Relaxed structures: Mn2Cl2BrI

One point defect at a time was put into Mn2Cl2BrI: Cl vacancy (site 1 of 2); Br-on-I antisite; Mn interstitial. The perfect cell has 24 atoms. Its lattice was held, and the atoms relaxed.

A neutral Cl vacancy (site 1 of 2) in Mn2Cl2BrI (Cm), 24-atom cell, spin-polarized, relaxed in r2SCAN+rVV10 (doubtful: the cell, or its vacuum, may be too small for this result):
23
Lattice="7.6771 0 0 3.8386 -6.6614 -0.0001 -3.8386 2.2204 -12.2681" pbc="T T T"
Mn 1.919 -1.22 -12.211
Cl -0.165 -2.227 -10.982
Cl 4.003 -2.227 -10.982
Cl 1.919 0.944 -10.843
I 1.919 -3.307 -7.766
I 5.758 -3.313 -7.744
I -0.01 0.025 -7.739
I 3.848 0.025 -7.739
Mn 5.758 -5.532 -5.966
Mn 9.596 -5.523 -5.953
Mn 3.841 -2.2 -5.97
Mn 7.675 -2.2 -5.97
Cl 3.855 -4.413 -4.68
Cl 7.66 -4.413 -4.68
Cl 1.919 -1.103 -4.668
Cl 5.758 -1.109 -4.669
Br 9.596 -5.465 -1.983
Br 3.83 -2.173 -1.386
Br 7.685 -2.173 -1.386
Br 5.758 -5.704 -1.21
Mn 9.596 -3.577 -0.285
Mn 8.205 -6.534 -0.085
Mn 10.988 -6.534 -0.085

A neutral Cl vacancy (site 1 of 2) in Mn2Cl2BrI (Cm), 24-atom cell, spin-polarized, relaxed in rVV10 (doubtful: the cell, or its vacuum, may be too small for this result):
23
Lattice="7.7348 0 0 3.8674 -6.719 0.0005 -3.8674 2.2408 -12.137" pbc="T T T"
Mn 1.934 -1.211 -12.106
Cl -0.147 -2.257 -10.831
Cl 4.015 -2.257 -10.831
Cl 1.934 0.991 -10.725
I 1.934 -3.338 -7.715
I 5.801 -3.347 -7.677
I -0.011 0.021 -7.687
I 3.878 0.021 -7.687
Mn 5.801 -5.587 -5.886
Mn 9.669 -5.572 -5.891
Mn 3.869 -2.222 -5.895
Mn 7.733 -2.222 -5.895
Cl 3.884 -4.459 -4.602
Cl 7.718 -4.459 -4.602
Cl 1.934 -1.12 -4.588
Cl 5.801 -1.128 -4.59
Br 9.669 -5.533 -1.971
Br 3.828 -2.179 -1.379
Br 7.774 -2.179 -1.379
Br 5.801 -5.711 -1.266
Mn 9.669 -3.644 -0.268
Mn 8.238 -6.577 -0.084
Mn 11.099 -6.577 -0.084

A neutral Br-on-I antisite in Mn2Cl2BrI (Cm), 24-atom cell, spin-polarized, relaxed in r2SCAN+rVV10:
24
Lattice="7.6771 0 0 3.8386 -6.6614 -0.0001 -3.8386 2.2204 -12.2681" pbc="T T T"
Cl 0 -2.207 -10.999
Cl 3.839 -2.216 -11.011
Cl -1.912 1.11 -10.999
Cl 1.912 1.11 -10.999
I 1.922 -3.323 -7.753
I 5.755 -3.323 -7.753
I 3.839 0.005 -7.753
Br 0 0.005 -7.488
Mn 5.745 -5.553 -5.974
Mn 9.609 -5.553 -5.974
Mn 3.839 -2.216 -5.96
Mn 7.677 -2.21 -5.973
Cl 3.839 -4.439 -4.666
Cl 7.677 -4.448 -4.682
Cl 1.922 -1.118 -4.667
Cl 5.755 -1.118 -4.667
Br 5.754 -5.559 -1.552
Br 9.6 -5.559 -1.552
Br 3.839 -2.227 -1.559
Br 7.677 -2.222 -1.553
Mn 1.921 -3.332 -0.044
Mn 5.756 -3.332 -0.044
Mn 0 -0.003 -0.03
Mn 3.839 -0.005 -0.043

A neutral Br-on-I antisite in Mn2Cl2BrI (Cm), 24-atom cell, spin-polarized, relaxed in rVV10:
24
Lattice="7.7348 0 0 3.8674 -6.719 0.0005 -3.8674 2.2408 -12.137" pbc="T T T"
Cl 0 -2.22 -10.852
Cl 3.867 -2.232 -10.867
Cl -1.925 1.123 -10.852
Cl 1.925 1.123 -10.852
I 1.937 -3.347 -7.7
I 5.798 -3.347 -7.7
I 3.867 0.008 -7.7
Br 0 0.007 -7.448
Mn 5.789 -5.596 -5.91
Mn 9.681 -5.596 -5.91
Mn 3.867 -2.231 -5.886
Mn 7.735 -2.231 -5.908
Cl 3.867 -4.482 -4.593
Cl 7.735 -4.49 -4.608
Cl 1.935 -1.13 -4.595
Cl 5.8 -1.13 -4.595
Br 5.797 -5.61 -1.561
Br 9.673 -5.61 -1.561
Br 3.867 -2.248 -1.57
Br 7.735 -2.243 -1.561
Mn 1.936 -3.363 -0.038
Mn 5.799 -3.363 -0.038
Mn 0 -0.005 -0.024
Mn 3.867 -0.01 -0.038

A neutral Mn interstitial in Mn2Cl2BrI (Cm), 24-atom cell, spin-polarized, relaxed in r2SCAN+rVV10:
25
Lattice="7.6771 0 0 3.8386 -6.6614 -0.0001 -3.8386 2.2204 -12.2681" pbc="T T T"
Mn -1.919 -1.104 -12.251
Mn -3.826 2.212 -12.266
Mn -0.013 2.212 -12.266
Cl -1.919 1.118 -10.954
Cl -0.137 -2.274 -10.831
Cl 3.976 -2.274 -10.831
Cl 1.919 1.228 -10.843
Mn 1.919 -1.138 -9.945
I 1.919 -3.326 -7.772
I 0.002 0.007 -7.76
I 3.837 0.007 -7.76
I 5.758 -3.323 -7.667
Mn 5.758 -5.553 -5.928
Mn 9.596 -5.574 -5.891
Mn 3.842 -2.237 -5.916
Mn 7.674 -2.237 -5.916
Cl 1.919 -1.111 -4.672
Cl 3.81 -4.449 -4.645
Cl 7.706 -4.449 -4.645
Cl 5.758 -1.09 -4.644
Br 3.788 -2.185 -1.561
Br 7.728 -2.185 -1.561
Br 5.758 -5.589 -1.537
Br 9.596 -5.551 -1.471
Mn 5.758 -3.308 -0.337

A neutral Mn interstitial in Mn2Cl2BrI (Cm), 24-atom cell, spin-polarized, relaxed in rVV10:
25
Lattice="7.7348 0 0 3.8674 -6.719 0.0005 -3.8674 2.2408 -12.137" pbc="T T T"
Cl -0.038 -2.226 -10.788
Cl 3.905 -2.226 -10.788
Cl -1.934 1.128 -10.844
Cl 1.934 1.099 -10.809
Mn 1.934 -1.152 -9.573
I 1.934 -3.374 -7.701
I -0.02 0.027 -7.683
I 3.888 0.027 -7.683
I 5.801 -3.346 -7.621
Mn 5.801 -5.59 -5.848
Mn 3.876 -2.269 -5.827
Mn 7.726 -2.269 -5.827
Mn 9.669 -5.644 -5.693
Cl 1.934 -1.105 -4.602
Cl 3.841 -4.483 -4.545
Cl 7.762 -4.483 -4.545
Cl 5.801 -1.113 -4.539
Br 5.801 -5.592 -1.566
Br 3.834 -2.219 -1.617
Br 7.768 -2.219 -1.617
Br 9.669 -5.594 -1.469
Mn 5.801 -3.317 -0.293
Mn 0.039 -0.037 -0.064
Mn 3.829 -0.037 -0.064
Mn 1.934 -3.32 -0.034
